Relaxed structures from a DFT study of HNEt2 adsorbed on bare C54-TiSi2(001)

They can include metastable forms and reference structures, such as a clean host or a free molecule. Learned potentials proposed many of the starting structures, and made any amorphous part.

A slab (4 C, 11 H, 1 N, 64 Si and 32 Ti atoms), relaxed in r2SCAN+rVV10 with the first 48 atoms held:
112
Lattice="12.5473 0 0 -1.763 12.492 0 0 0 27" pbc="T T F"
Si 4.962 0.254 5
Ti 2.242 0.781 5
Si 12.07 1.307 5
Si 9.447 1.816 5
Ti 6.727 2.342 5
Si 4.008 2.869 5
Si 1.384 3.377 5
Ti 11.212 3.904 5
Si 8.493 4.43 5
Si 5.869 4.939 5
Ti 3.15 5.465 5
Si 0.43 5.992 5
Si 10.354 6.5 5
Ti 7.635 7.027 5
Si 4.915 7.553 5
Si 2.292 8.062 5
Ti -0.428 8.588 5
Si 9.4 9.115 5
Si 6.776 9.623 5
Ti 4.057 10.15 5
Si 1.337 10.676 5
Si -1.286 11.184 5
Ti 8.542 11.711 5
Si 5.822 12.238 5
Ti 0 0 7.127
Si 9.828 0.527 7.127
Si 7.204 1.035 7.127
Ti 4.485 1.562 7.127
Si 1.765 2.088 7.127
Si 11.689 2.596 7.127
Ti 8.97 3.123 7.127
Si 6.25 3.65 7.127
Si 3.627 4.158 7.127
Ti 0.907 4.684 7.127
Si 10.735 5.211 7.127
Si 8.112 5.719 7.127
Ti 5.392 6.246 7.127
Si 2.673 6.773 7.127
Si 0.049 7.281 7.127
Ti 9.877 7.808 7.127
Si 7.157 8.334 7.127
Si 4.534 8.842 7.127
Ti 1.815 9.369 7.127
Si -0.905 9.896 7.127
Si 9.019 10.404 7.127
Ti 6.299 10.931 7.127
Si 3.58 11.457 7.127
Si 0.956 11.965 7.127
Ti 2.702 3.123 9.248
Ti -0.877 6.245 9.243
Si 6.308 7.318 9.25
Ti 8.093 9.368 9.25
Ti 4.508 12.489 9.247
Si 3.538 0.577 9.29
Si 0.91 1.071 9.261
Ti 10.757 1.564 9.341
Si 8.075 2.047 9.252
Si 5.428 2.543 9.287
Si -0.045 3.699 9.285
Si 9.873 4.215 9.287
Ti 7.177 4.684 9.348
Si 4.488 5.179 9.261
Si 1.852 5.664 9.284
Si 8.946 6.801 9.343
Ti 3.603 7.807 9.35
Si 0.905 8.309 9.258
Si 10.823 8.793 9.293
Si 5.357 9.948 9.289
Si 2.722 10.443 9.26
Ti 0.026 10.931 9.347
Si 9.874 11.428 9.265
Si 7.245 11.911 9.283
Si 11.294 0.063 11.397
Ti 8.599 0.725 11.385
Ti 0.358 2.387 11.39
Si 10.195 3.043 11.383
Si 7.657 3.121 11.366
Ti 5.005 3.847 11.374
Si -0.371 5.044 11.422
Si 6.648 6.211 11.354
Si 4.131 6.284 11.404
Ti 1.477 6.997 11.374
Si 11.258 7.466 11.433
Ti 5.76 8.633 11.387
Si 3.083 9.339 11.394
Si 0.566 9.416 11.396
Ti 10.412 10.111 11.393
Si 7.649 10.589 11.447
Ti 2.182 11.764 11.389
Si -0.502 12.454 11.394
Si 5.866 1.161 11.483
Si 3.083 1.945 11.476
Si 2.264 4.302 11.471
Si 8.485 8.242 11.493
Si 4.931 11.301 11.466
Ti 9.384 5.504 11.557
H 7.202 5.062 13.806
N 9.182 5.693 13.843
H 8.888 6.671 13.783
H 11.022 3.699 14.133
H 11.173 6.235 14.126
H 8.315 3.895 14.481
C 8.058 4.956 14.476
C 10.412 5.695 14.691
C 10.907 4.306 15.034
H 11.883 4.382 15.515
H 10.219 6.262 15.609
H 10.239 3.78 15.718
C 7.681 5.444 15.865
H 7.466 6.516 15.857
H 6.78 4.928 16.199
H 8.462 5.256 16.603

A slab (4 C, 11 H, 1 N, 64 Si and 32 Ti atoms), relaxed in r2SCAN+rVV10 with the first 48 atoms held:
112
Lattice="12.5473 0 0 -1.763 12.492 0 0 0 27" pbc="T T F"
Si 4.962 0.254 5
Ti 2.242 0.781 5
Si 12.07 1.307 5
Si 9.447 1.816 5
Ti 6.727 2.342 5
Si 4.008 2.869 5
Si 1.384 3.377 5
Ti 11.212 3.904 5
Si 8.493 4.43 5
Si 5.869 4.939 5
Ti 3.15 5.465 5
Si 0.43 5.992 5
Si 10.354 6.5 5
Ti 7.635 7.027 5
Si 4.915 7.553 5
Si 2.292 8.062 5
Ti -0.428 8.588 5
Si 9.4 9.115 5
Si 6.776 9.623 5
Ti 4.057 10.15 5
Si 1.337 10.676 5
Si -1.286 11.184 5
Ti 8.542 11.711 5
Si 5.822 12.238 5
Ti 0 0 7.127
Si 9.828 0.527 7.127
Si 7.204 1.035 7.127
Ti 4.485 1.562 7.127
Si 1.765 2.088 7.127
Si 11.689 2.596 7.127
Ti 8.97 3.123 7.127
Si 6.25 3.65 7.127
Si 3.627 4.158 7.127
Ti 0.907 4.684 7.127
Si 10.735 5.211 7.127
Si 8.112 5.719 7.127
Ti 5.392 6.246 7.127
Si 2.673 6.773 7.127
Si 0.049 7.281 7.127
Ti 9.877 7.808 7.127
Si 7.157 8.334 7.127
Si 4.534 8.842 7.127
Ti 1.815 9.369 7.127
Si -0.905 9.896 7.127
Si 9.019 10.404 7.127
Ti 6.299 10.931 7.127
Si 3.58 11.457 7.127
Si 0.956 11.965 7.127
Ti 6.279 0.001 9.248
Ti 2.7 3.123 9.243
Si 9.883 4.199 9.244
Ti -0.876 6.245 9.248
Ti 8.085 9.367 9.247
Si 3.533 0.576 9.28
Si 0.901 1.092 9.289
Ti 10.754 1.561 9.349
Si 8.065 2.057 9.262
Si 5.429 2.541 9.285
Si -0.024 3.679 9.339
Ti 7.18 4.684 9.35
Si 4.483 5.185 9.258
Si 1.853 5.667 9.298
Si 8.933 6.827 9.287
Si 6.298 7.319 9.261
Ti 3.603 7.808 9.345
Si 0.904 8.303 9.265
Si 10.822 8.787 9.284
Si 5.352 9.947 9.29
Si 2.724 10.438 9.261
Ti 0.024 10.934 9.343
Si 9.888 11.418 9.256
Si 7.242 11.913 9.288
Si 10.223 3.097 11.342
Si 11.239 0 11.379
Ti 8.584 0.725 11.374
Si 3.212 1.919 11.411
Si 7.707 3.16 11.407
Ti 5.057 3.874 11.377
Ti 9.33 5.51 11.382
Si 6.654 6.215 11.394
Si 4.138 6.292 11.394
Ti 1.44 6.985 11.394
Si 11.224 7.457 11.45
Ti 5.759 8.642 11.389
Si 3.075 9.33 11.395
Si 0.563 9.43 11.397
Ti 10.415 10.093 11.386
Ti 2.173 11.758 11.387
Si -0.533 12.416 11.392
Si 5.848 1.178 11.473
Si 2.31 4.323 11.459
Si -0.485 5.104 11.487
Si 8.507 8.178 11.466
Si 7.684 10.53 11.482
Si 4.895 11.313 11.475
Ti 0.404 2.388 11.553
H 10.831 1.836 13.713
N 0.284 2.514 13.833
H 0.418 3.527 13.872
H 2.324 2.119 14.022
H 10.75 4.231 14.422
C 11.514 2.217 14.478
H 1.268 0.824 14.558
C 1.414 1.907 14.584
C 10.9 3.429 15.15
H 11.664 1.403 15.191
H 9.926 3.174 15.57
C 1.56 2.415 16.008
H 1.715 3.497 16.02
H 11.533 3.811 15.952
H 2.431 1.951 16.474
H 0.692 2.187 16.628

A slab (4 C, 11 H, 1 N, 64 Si and 32 Ti atoms), relaxed in r2SCAN+rVV10 with the first 48 atoms held:
112
Lattice="12.5473 0 0 -1.763 12.492 0 0 0 27" pbc="T T F"
Si 4.962 0.254 5
Ti 2.242 0.781 5
Si 12.07 1.307 5
Si 9.447 1.816 5
Ti 6.727 2.342 5
Si 4.008 2.869 5
Si 1.384 3.377 5
Ti 11.212 3.904 5
Si 8.493 4.43 5
Si 5.869 4.939 5
Ti 3.15 5.465 5
Si 0.43 5.992 5
Si 10.354 6.5 5
Ti 7.635 7.027 5
Si 4.915 7.553 5
Si 2.292 8.062 5
Ti -0.428 8.588 5
Si 9.4 9.115 5
Si 6.776 9.623 5
Ti 4.057 10.15 5
Si 1.337 10.676 5
Si -1.286 11.184 5
Ti 8.542 11.711 5
Si 5.822 12.238 5
Ti 0 0 7.127
Si 9.828 0.527 7.127
Si 7.204 1.035 7.127
Ti 4.485 1.562 7.127
Si 1.765 2.088 7.127
Si 11.689 2.596 7.127
Ti 8.97 3.123 7.127
Si 6.25 3.65 7.127
Si 3.627 4.158 7.127
Ti 0.907 4.684 7.127
Si 10.735 5.211 7.127
Si 8.112 5.719 7.127
Ti 5.392 6.246 7.127
Si 2.673 6.773 7.127
Si 0.049 7.281 7.127
Ti 9.877 7.808 7.127
Si 7.157 8.334 7.127
Si 4.534 8.842 7.127
Ti 1.815 9.369 7.127
Si -0.905 9.896 7.127
Si 9.019 10.404 7.127
Ti 6.299 10.931 7.127
Si 3.58 11.457 7.127
Si 0.956 11.965 7.127
Ti 6.28 0.001 9.248
Ti 2.7 3.123 9.241
Si 9.883 4.198 9.247
Ti 8.084 9.367 9.247
Si 3.532 0.575 9.282
Si 0.904 1.09 9.291
Ti 10.754 1.562 9.349
Si 8.065 2.058 9.261
Si 5.43 2.541 9.284
Si -0.024 3.679 9.342
Si 4.482 5.186 9.259
Si 1.853 5.669 9.294
Ti -0.876 6.246 9.251
Si 8.933 6.826 9.288
Si 6.299 7.32 9.261
Ti 3.603 7.808 9.346
Si 0.903 8.306 9.264
Si 10.822 8.788 9.283
Si 5.352 9.946 9.29
Si 2.725 10.44 9.261
Ti 0.024 10.936 9.344
Si 9.889 11.416 9.252
Si 7.242 11.912 9.287
Ti 7.179 4.684 9.35
Si 10.226 3.095 11.348
Ti 8.581 0.725 11.372
Si 3.216 1.919 11.411
Si 7.708 3.161 11.405
Ti 5.054 3.873 11.375
Si 2.285 4.331 11.44
Ti 9.336 5.512 11.387
Si 6.655 6.215 11.395
Si 4.137 6.291 11.399
Ti 1.442 6.99 11.391
Si 11.227 7.466 11.447
Ti 5.759 8.642 11.389
Si 3.075 9.329 11.395
Si 0.562 9.433 11.396
Ti 10.413 10.093 11.385
Ti 2.173 11.757 11.39
Si -0.536 12.415 11.4
Si 9.471 12.488 11.365
Si 5.846 1.179 11.472
Si -0.483 5.119 11.497
Si 8.507 8.178 11.466
Si 7.681 10.53 11.484
Si 4.895 11.314 11.475
Ti 0.407 2.386 11.556
H 10.753 1.959 13.767
N 0.218 2.529 13.827
H 0.023 3.533 13.845
H 2.225 1.878 13.975
H 11.83 0.796 14.517
C 11.596 1.861 14.455
H 2.212 4.327 14.455
C 1.467 2.313 14.629
C 1.984 3.599 15.239
H 1.249 1.575 15.404
H 10.958 3.494 15.718
C 11.214 2.435 15.809
H 2.905 3.412 15.795
H 1.255 4.041 15.921
H 10.34 1.913 16.2
H 12.016 2.338 16.542

A slab (4 C, 11 H, 1 N, 64 Si and 32 Ti atoms), relaxed in r2SCAN+rVV10 with the first 48 atoms held:
112
Lattice="12.5473 0 0 -1.763 12.492 0 0 0 27" pbc="T T F"
Si 4.962 0.254 5
Ti 2.242 0.781 5
Si 12.07 1.307 5
Si 9.447 1.816 5
Ti 6.727 2.342 5
Si 4.008 2.869 5
Si 1.384 3.377 5
Ti 11.212 3.904 5
Si 8.493 4.43 5
Si 5.869 4.939 5
Ti 3.15 5.465 5
Si 0.43 5.992 5
Si 10.354 6.5 5
Ti 7.635 7.027 5
Si 4.915 7.553 5
Si 2.292 8.062 5
Ti -0.428 8.588 5
Si 9.4 9.115 5
Si 6.776 9.623 5
Ti 4.057 10.15 5
Si 1.337 10.676 5
Si -1.286 11.184 5
Ti 8.542 11.711 5
Si 5.822 12.238 5
Ti 0 0 7.127
Si 9.828 0.527 7.127
Si 7.204 1.035 7.127
Ti 4.485 1.562 7.127
Si 1.765 2.088 7.127
Si 11.689 2.596 7.127
Ti 8.97 3.123 7.127
Si 6.25 3.65 7.127
Si 3.627 4.158 7.127
Ti 0.907 4.684 7.127
Si 10.735 5.211 7.127
Si 8.112 5.719 7.127
Ti 5.392 6.246 7.127
Si 2.673 6.773 7.127
Si 0.049 7.281 7.127
Ti 9.877 7.808 7.127
Si 7.157 8.334 7.127
Si 4.534 8.842 7.127
Ti 1.815 9.369 7.127
Si -0.905 9.896 7.127
Si 9.019 10.404 7.127
Ti 6.299 10.931 7.127
Si 3.58 11.457 7.127
Si 0.956 11.965 7.127
Ti 6.276 0.001 9.248
Ti 2.705 3.124 9.243
Ti -0.876 6.243 9.244
Ti 8.086 9.367 9.247
Si 3.531 0.581 9.288
Si 0.898 1.105 9.286
Ti 10.752 1.559 9.341
Si 8.066 2.051 9.259
Si 5.432 2.543 9.285
Si -0.025 3.672 9.335
Si 9.895 4.184 9.258
Ti 7.184 4.684 9.349
Si 4.487 5.182 9.26
Si 1.853 5.667 9.289
Si 8.936 6.825 9.29
Si 6.301 7.316 9.261
Ti 3.604 7.807 9.349
Si 0.905 8.304 9.264
Si 10.823 8.787 9.29
Si 5.353 9.95 9.29
Si 2.724 10.439 9.261
Ti 0.024 10.933 9.336
Si 9.886 11.422 9.26
Si 7.244 11.913 9.289
Si 11.233 0.015 11.387
Ti 8.593 0.731 11.385
Si 3.176 1.934 11.443
Si 10.219 3.067 11.375
Si 7.705 3.158 11.396
Ti 5.05 3.867 11.378
Si 2.298 4.328 11.448
Ti 9.345 5.509 11.383
Si 6.659 6.215 11.396
Si 4.142 6.286 11.4
Ti 1.445 6.985 11.386
Ti 5.756 8.639 11.386
Si 3.066 9.33 11.393
Si 0.554 9.428 11.398
Ti 10.413 10.097 11.391
Ti 2.173 11.757 11.388
Si -0.528 12.417 11.367
Si 5.842 1.177 11.472
Si -0.462 5.077 11.459
Si 11.247 7.44 11.457
Si 8.505 8.181 11.468
Si 7.672 10.532 11.477
Si 4.908 11.312 11.473
Ti 0.414 2.405 11.574
H 11.907 1.552 13.771
N 0.131 2.218 13.861
H 1.491 0.648 13.98
H 11.387 3.852 14.008
H 1.249 4.668 14.195
C 1.208 1.504 14.596
H 2.078 2.162 14.628
C -0.416 3.368 14.641
C 0.643 4.37 15.053
H 0.157 5.262 15.449
H 11.609 2.989 15.526
H 1.307 3.98 15.826
H 12.461 0.402 15.939
C 0.814 1.022 15.982
H 1.617 0.41 16.393
H 0.632 1.841 16.679

A slab (4 C, 11 H, 1 N, 64 Si and 32 Ti atoms), relaxed in rev-vdW-DF2 with the first 48 atoms held:
112
Lattice="12.6175 0 0 -1.7729 12.5619 0 0 0 27.1512" pbc="T T F"
Si 4.99 0.255 5.028
Ti 2.255 0.785 5.028
Si 12.138 1.314 5.028
Si 9.5 1.826 5.028
Ti 6.765 2.355 5.028
Si 4.03 2.885 5.028
Si 1.392 3.396 5.028
Ti 11.275 3.926 5.028
Si 8.541 4.455 5.028
Si 5.902 4.967 5.028
Ti 3.168 5.496 5.028
Si 0.432 6.026 5.028
Si 10.412 6.536 5.028
Ti 7.678 7.066 5.028
Si 4.942 7.595 5.028
Si 2.305 8.107 5.028
Ti -0.43 8.636 5.028
Si 9.453 9.166 5.028
Si 6.814 9.677 5.028
Ti 4.08 10.207 5.028
Si 1.344 10.736 5.028
Si -1.293 11.247 5.028
Ti 8.59 11.777 5.028
Si 5.855 12.306 5.028
Ti 0 0 7.167
Si 9.883 0.53 7.167
Si 7.244 1.041 7.167
Ti 4.51 1.571 7.167
Si 1.775 2.1 7.167
Si 11.755 2.611 7.167
Ti 9.02 3.141 7.167
Si 6.285 3.67 7.167
Si 3.647 4.181 7.167
Ti 0.912 4.71 7.167
Si 10.795 5.24 7.167
Si 8.157 5.751 7.167
Ti 5.422 6.281 7.167
Si 2.688 6.811 7.167
Si 0.049 7.322 7.167
Ti 9.932 7.852 7.167
Si 7.197 8.381 7.167
Si 4.559 8.892 7.167
Ti 1.825 9.421 7.167
Si -0.91 9.951 7.167
Si 9.069 10.462 7.167
Ti 6.334 10.992 7.167
Si 3.6 11.521 7.167
Si 0.961 12.032 7.167
Si 3.565 0.576 9.34
Si 0.916 1.066 9.312
Si 8.123 2.066 9.304
Si 5.452 2.56 9.337
Ti 2.719 3.139 9.3
Si -0.037 3.708 9.33
Si 9.925 4.229 9.343
Si 4.516 5.216 9.312
Si 1.856 5.697 9.331
Ti -0.881 6.28 9.306
Si 6.338 7.354 9.304
Si 0.912 8.363 9.311
Si 10.872 8.857 9.334
Ti 8.134 9.425 9.301
Si 5.392 10.001 9.339
Si 2.734 10.494 9.314
Si 9.929 11.503 9.317
Si 7.277 11.984 9.332
Ti 4.533 12.56 9.3
Ti 10.817 1.575 9.384
Ti 7.219 4.712 9.39
Si 9.002 6.841 9.394
Ti 3.619 7.85 9.394
Ti 0.028 10.991 9.389
Ti 8.637 0.74 11.439
Ti 0.38 2.384 11.443
Si 7.694 3.162 11.428
Ti 5.023 3.879 11.429
Si 6.691 6.224 11.423
Ti 1.466 7.035 11.423
Ti 5.804 8.677 11.443
Ti 10.458 10.184 11.446
Ti 2.203 11.82 11.445
Si 11.348 0.094 11.461
Si 5.873 1.182 11.543
Si 3.123 1.948 11.538
Si 10.271 3.046 11.459
Si 2.275 4.333 11.536
Si -0.346 5.018 11.469
Si 4.145 6.342 11.467
Si 11.264 7.562 11.47
Si 3.108 9.369 11.461
Si 0.56 9.485 11.466
Si 7.681 10.666 11.511
Si 4.972 11.357 11.53
Si -0.497 12.491 11.457
Ti 9.443 5.531 11.604
Si 8.535 8.302 11.564
H 8.849 6.713 13.8
H 7.309 4.933 13.852
N 9.23 5.756 13.889
H 11.283 3.952 14.185
H 11.168 6.497 14.152
C 8.168 4.937 14.541
H 8.528 3.899 14.592
C 10.462 5.886 14.732
C 11.096 4.552 15.088
H -0.555 4.731 15.581
H 10.22 6.447 15.652
H 10.476 3.96 15.776
C 7.721 5.443 15.908
H 7.396 6.494 15.851
H 6.864 4.848 16.255
H 8.509 5.366 16.669

A slab (4 C, 11 H, 1 N, 64 Si and 32 Ti atoms), relaxed in vdW-DF2 with the first 48 atoms held:
112
Lattice="12.8861 0 0 -1.8106 12.8293 0 0 0 27.729" pbc="T T F"
Si 5.096 0.261 5.135
Ti 2.303 0.802 5.135
Si 12.396 1.342 5.135
Si 9.702 1.865 5.135
Ti 6.909 2.405 5.135
Si 4.116 2.946 5.135
Si 1.421 3.468 5.135
Ti 11.515 4.009 5.135
Si 8.722 4.55 5.135
Si 6.028 5.072 5.135
Ti 3.235 5.613 5.135
Si 0.442 6.154 5.135
Si 10.634 6.676 5.135
Ti 7.841 7.217 5.135
Si 5.048 7.757 5.135
Si 2.354 8.28 5.135
Ti -0.44 8.82 5.135
Si 9.654 9.361 5.135
Si 6.959 9.883 5.135
Ti 4.166 10.424 5.135
Si 1.373 10.964 5.135
Si -1.321 11.486 5.135
Ti 8.773 12.027 5.135
Si 5.979 12.568 5.135
Ti 0 0 7.319
Si 10.093 0.541 7.319
Si 7.399 1.063 7.319
Ti 4.606 1.604 7.319
Si 1.813 2.144 7.319
Si 12.005 2.666 7.319
Ti 9.212 3.207 7.319
Si 6.419 3.749 7.319
Si 3.725 4.27 7.319
Ti 0.931 4.811 7.319
Si 11.025 5.352 7.319
Si 8.331 5.873 7.319
Ti 5.538 6.415 7.319
Si 2.745 6.956 7.319
Si 0.05 7.478 7.319
Ti 10.144 8.019 7.319
Si 7.35 8.559 7.319
Si 4.656 9.081 7.319
Ti 1.864 9.622 7.319
Si -0.929 10.163 7.319
Si 9.262 10.685 7.319
Ti 6.469 11.226 7.319
Si 3.677 11.766 7.319
Si 0.982 12.288 7.319
Si 6.372 7.577 9.425
Si 3.793 0.508 9.495
Si 0.82 1.064 9.483
Si 8.342 2.137 9.45
Si 5.416 2.719 9.475
Si -0.023 3.751 9.462
Ti 7.32 4.858 9.546
Si 4.55 5.412 9.519
Si 1.956 5.808 9.544
Ti -0.87 6.413 9.511
Si 9.352 6.886 9.474
Si 0.934 8.608 9.476
Si 11.013 9.072 9.539
Si 5.474 10.265 9.493
Si 2.835 10.597 9.516
Ti 0.013 11.236 9.51
Si 7.424 12.24 9.464
Ti 6.434 0.034 9.57
Ti 11.024 1.607 9.567
Ti 2.753 3.164 9.615
Si 10.085 4.267 9.569
Ti 3.723 7.989 9.579
Ti 8.299 9.588 9.59
Si 10.156 11.796 9.563
Si 2.283 0.656 11.349
Si 7.771 7.01 11.334
Si 7.015 2.722 11.411
Ti 1.208 7.186 11.529
Ti 8.806 0.809 11.573
Ti 0.372 2.428 11.62
Ti 4.816 3.973 11.619
Si -0.419 4.859 11.586
Si 11.477 7.907 11.648
Ti 5.951 8.968 11.613
Si 0.401 9.762 11.629
Ti 2.47 11.915 11.626
Si 11.761 0.142 11.723
Si 10.275 3.083 11.698
Si 2.897 9.292 11.719
Ti 10.527 10.376 11.684
Si 7.852 11.209 11.661
Ti 9.962 5.698 11.823
Si 5.191 6.504 11.763
Si 5.347 11.482 11.75
Si 2.029 4.742 11.869
Si 6.228 0.666 12.511
Si 8.418 9.099 12.572
Si 2.806 2.68 12.652
H 7.679 5.103 13.774
N 9.603 5.89 14.106
H 9.271 6.862 14.076
H 11.618 3.983 14.488
H 8.752 4.028 14.648
C 8.422 5.064 14.574
H 11.537 6.53 14.611
C 10.772 5.906 15.076
C 11.34 4.519 15.396
H 7.48 6.594 15.809
C 7.785 5.547 15.886
H 10.634 3.904 15.957
H -0.649 4.637 16.008
H 10.463 6.403 16.002
H 6.892 4.953 16.093
H 8.459 5.443 16.739

A slab (4 C, 11 H, 1 N, 64 Si and 32 Ti atoms), relaxed in optB88-vdW with the first 48 atoms held:
112
Lattice="12.6778 0 0 -1.7814 12.6219 0 0 0 27.2808" pbc="T T F"
Si 5.014 0.257 5.052
Ti 2.265 0.789 5.052
Si 12.195 1.321 5.052
Si 9.545 1.835 5.052
Ti 6.797 2.366 5.052
Si 4.05 2.899 5.052
Si 1.398 3.412 5.052
Ti 11.329 3.945 5.052
Si 8.581 4.476 5.052
Si 5.93 4.99 5.052
Ti 3.183 5.522 5.052
Si 0.434 6.054 5.052
Si 10.462 6.568 5.052
Ti 7.714 7.1 5.052
Si 4.966 7.632 5.052
Si 2.316 8.146 5.052
Ti -0.433 8.677 5.052
Si 9.498 9.21 5.052
Si 6.847 9.723 5.052
Ti 4.099 10.256 5.052
Si 1.351 10.787 5.052
Si -1.299 11.3 5.052
Ti 8.631 11.833 5.052
Si 5.883 12.365 5.052
Ti 0 0 7.201
Si 9.93 0.532 7.201
Si 7.279 1.046 7.201
Ti 4.532 1.578 7.201
Si 1.783 2.11 7.201
Si 11.811 2.623 7.201
Ti 9.063 3.156 7.201
Si 6.315 3.688 7.201
Si 3.665 4.201 7.201
Ti 0.916 4.733 7.201
Si 10.847 5.265 7.201
Si 8.196 5.779 7.201
Ti 5.448 6.311 7.201
Si 2.701 6.843 7.201
Si 0.049 7.357 7.201
Ti 9.98 7.889 7.201
Si 7.231 8.421 7.201
Si 4.581 8.934 7.201
Ti 1.834 9.466 7.201
Si -0.914 9.999 7.201
Si 9.113 10.512 7.201
Ti 6.364 11.045 7.201
Si 3.617 11.576 7.201
Si 0.966 12.089 7.201
Si 0.932 1.045 9.329
Si 8.245 2.059 9.343
Si 5.346 2.676 9.324
Ti 2.717 3.154 9.345
Si -0.04 3.713 9.335
Si 4.507 5.305 9.34
Si 1.844 5.715 9.346
Si 6.412 7.332 9.336
Ti 8.193 9.458 9.316
Si 5.425 10.022 9.346
Si 9.995 11.557 9.349
Si 3.604 0.595 9.441
Ti 10.868 1.57 9.428
Si 9.951 4.247 9.419
Ti 7.262 4.728 9.405
Ti -0.886 6.307 9.356
Si 9.062 6.859 9.418
Ti 3.635 7.906 9.386
Si 0.937 8.375 9.355
Si 10.941 8.899 9.358
Si 2.779 10.526 9.384
Ti 0.055 11.018 9.44
Si 7.323 12.015 9.38
Ti 6.34 0.015 9.477
Si 6.824 2.518 11.229
Ti 0.274 2.332 11.421
Ti 1.482 6.975 11.44
Ti 5.954 8.651 11.444
Si 11.438 0.063 11.499
Ti 8.709 0.719 11.505
Si 10.11 3.04 11.51
Ti 4.776 4.015 11.467
Si -0.401 4.893 11.456
Si 6.717 6.137 11.452
Si 4.22 6.566 11.492
Si 11.304 7.67 11.515
Si 8.637 8.3 11.548
Si 3.172 9.346 11.536
Si 0.58 9.42 11.536
Ti 10.544 10.239 11.46
Ti 2.165 11.818 11.503
Si -0.48 12.585 11.481
Si 2.069 4.218 11.627
Si 7.849 10.693 11.565
Si 5.339 11.117 11.56
Si 3.05 1.944 11.678
Ti 9.598 5.634 11.657
Si 6.093 0.464 12.27
H 7.673 4.274 13.578
H 8.52 6.499 13.81
N 9.171 5.705 13.893
H 11.69 4.653 14.254
C 8.362 4.547 14.388
H 10.731 7.006 14.372
H 9.039 3.696 14.512
C 10.236 6.151 14.849
C 11.254 5.069 15.171
H 6.91 5.699 15.526
C 7.572 4.832 15.661
H 10.819 4.247 15.751
H -0.612 5.503 15.766
H 9.769 6.517 15.775
H 6.943 3.967 15.901
H 8.219 5.023 16.525

The free adsorbate (4 C, 11 H and 1 N atoms), relaxed in optB88-vdW:
16
pbc="F F F"
C 2.48 -0.019 -0.175
C 1.156 -0.515 0.387
N 0.028 0.124 -0.286
C -1.27 -0.258 0.266
C -2.399 0.499 -0.419
H 2.538 -0.212 -1.252
H 2.591 1.062 -0.019
H 3.324 -0.514 0.316
H 1.064 -1.6 0.23
H 1.131 -0.356 1.486
H 0.132 1.139 -0.227
H -1.321 -0.097 1.363
H -1.393 -1.34 0.106
H -3.373 0.196 -0.018
H -2.296 1.581 -0.261
H -2.39 0.312 -1.498

A slab (64 Si and 32 Ti atoms), relaxed in vdW-DF2 with the first 48 atoms held:
96
Lattice="12.8861 0 0 -1.8106 12.8293 0 0 0 27.729" pbc="T T F"
Si 5.096 0.261 5.135
Ti 2.303 0.802 5.135
Si 12.396 1.342 5.135
Si 9.702 1.865 5.135
Ti 6.909 2.405 5.135
Si 4.116 2.946 5.135
Si 1.421 3.468 5.135
Ti 11.515 4.009 5.135
Si 8.722 4.55 5.135
Si 6.028 5.072 5.135
Ti 3.235 5.613 5.135
Si 0.442 6.154 5.135
Si 10.634 6.676 5.135
Ti 7.841 7.217 5.135
Si 5.048 7.757 5.135
Si 2.354 8.28 5.135
Ti -0.44 8.82 5.135
Si 9.654 9.361 5.135
Si 6.959 9.883 5.135
Ti 4.166 10.424 5.135
Si 1.373 10.964 5.135
Si -1.321 11.486 5.135
Ti 8.773 12.027 5.135
Si 5.979 12.568 5.135
Ti 0 0 7.319
Si 10.093 0.541 7.319
Si 7.399 1.063 7.319
Ti 4.606 1.604 7.319
Si 1.813 2.144 7.319
Si 12.005 2.666 7.319
Ti 9.212 3.207 7.319
Si 6.419 3.749 7.319
Si 3.725 4.27 7.319
Ti 0.931 4.811 7.319
Si 11.025 5.352 7.319
Si 8.331 5.873 7.319
Ti 5.538 6.415 7.319
Si 2.745 6.956 7.319
Si 0.05 7.478 7.319
Ti 10.144 8.019 7.319
Si 7.35 8.559 7.319
Si 4.656 9.081 7.319
Ti 1.864 9.622 7.319
Si -0.929 10.163 7.319
Si 9.262 10.685 7.319
Ti 6.469 11.226 7.319
Si 3.677 11.766 7.319
Si 0.982 12.288 7.319
Si 6.4 7.568 9.439
Si 3.798 0.499 9.495
Si 0.821 1.055 9.483
Si 8.34 2.132 9.451
Si 5.423 2.717 9.479
Si -0.011 3.748 9.473
Ti 7.324 4.853 9.543
Si 4.542 5.406 9.515
Ti -0.887 6.409 9.527
Si 9.295 6.917 9.451
Si 0.939 8.6 9.48
Si 11.018 9.073 9.54
Si 5.471 10.262 9.49
Si 2.839 10.591 9.516
Ti 0.02 11.236 9.502
Si 7.427 12.243 9.467
Ti 6.438 0.032 9.572
Ti 11.022 1.613 9.58
Ti 2.758 3.16 9.614
Si 10.082 4.239 9.553
Si 1.952 5.804 9.551
Ti 3.728 7.985 9.579
Ti 8.298 9.604 9.581
Si 10.157 11.791 9.556
Si 2.289 0.634 11.346
Si 7.021 2.717 11.418
Si 7.678 6.904 11.462
Ti 1.191 7.174 11.536
Ti 8.829 0.82 11.581
Ti 0.385 2.401 11.626
Ti 4.829 3.984 11.624
Si -0.452 4.788 11.641
Ti 9.978 5.776 11.629
Ti 5.951 8.966 11.605
Si 0.387 9.763 11.62
Ti 2.483 11.904 11.63
Si 11.766 0.134 11.715
Si 11.499 7.943 11.687
Si 2.874 9.276 11.725
Ti 10.514 10.38 11.679
Si 7.846 11.199 11.656
Si 10.273 3.163 11.753
Si 5.125 6.524 11.762
Si 5.361 11.485 11.759
Si 2.007 4.721 11.872
Si 6.231 0.663 12.504
Si 8.43 9.049 12.513
Si 2.832 2.667 12.623
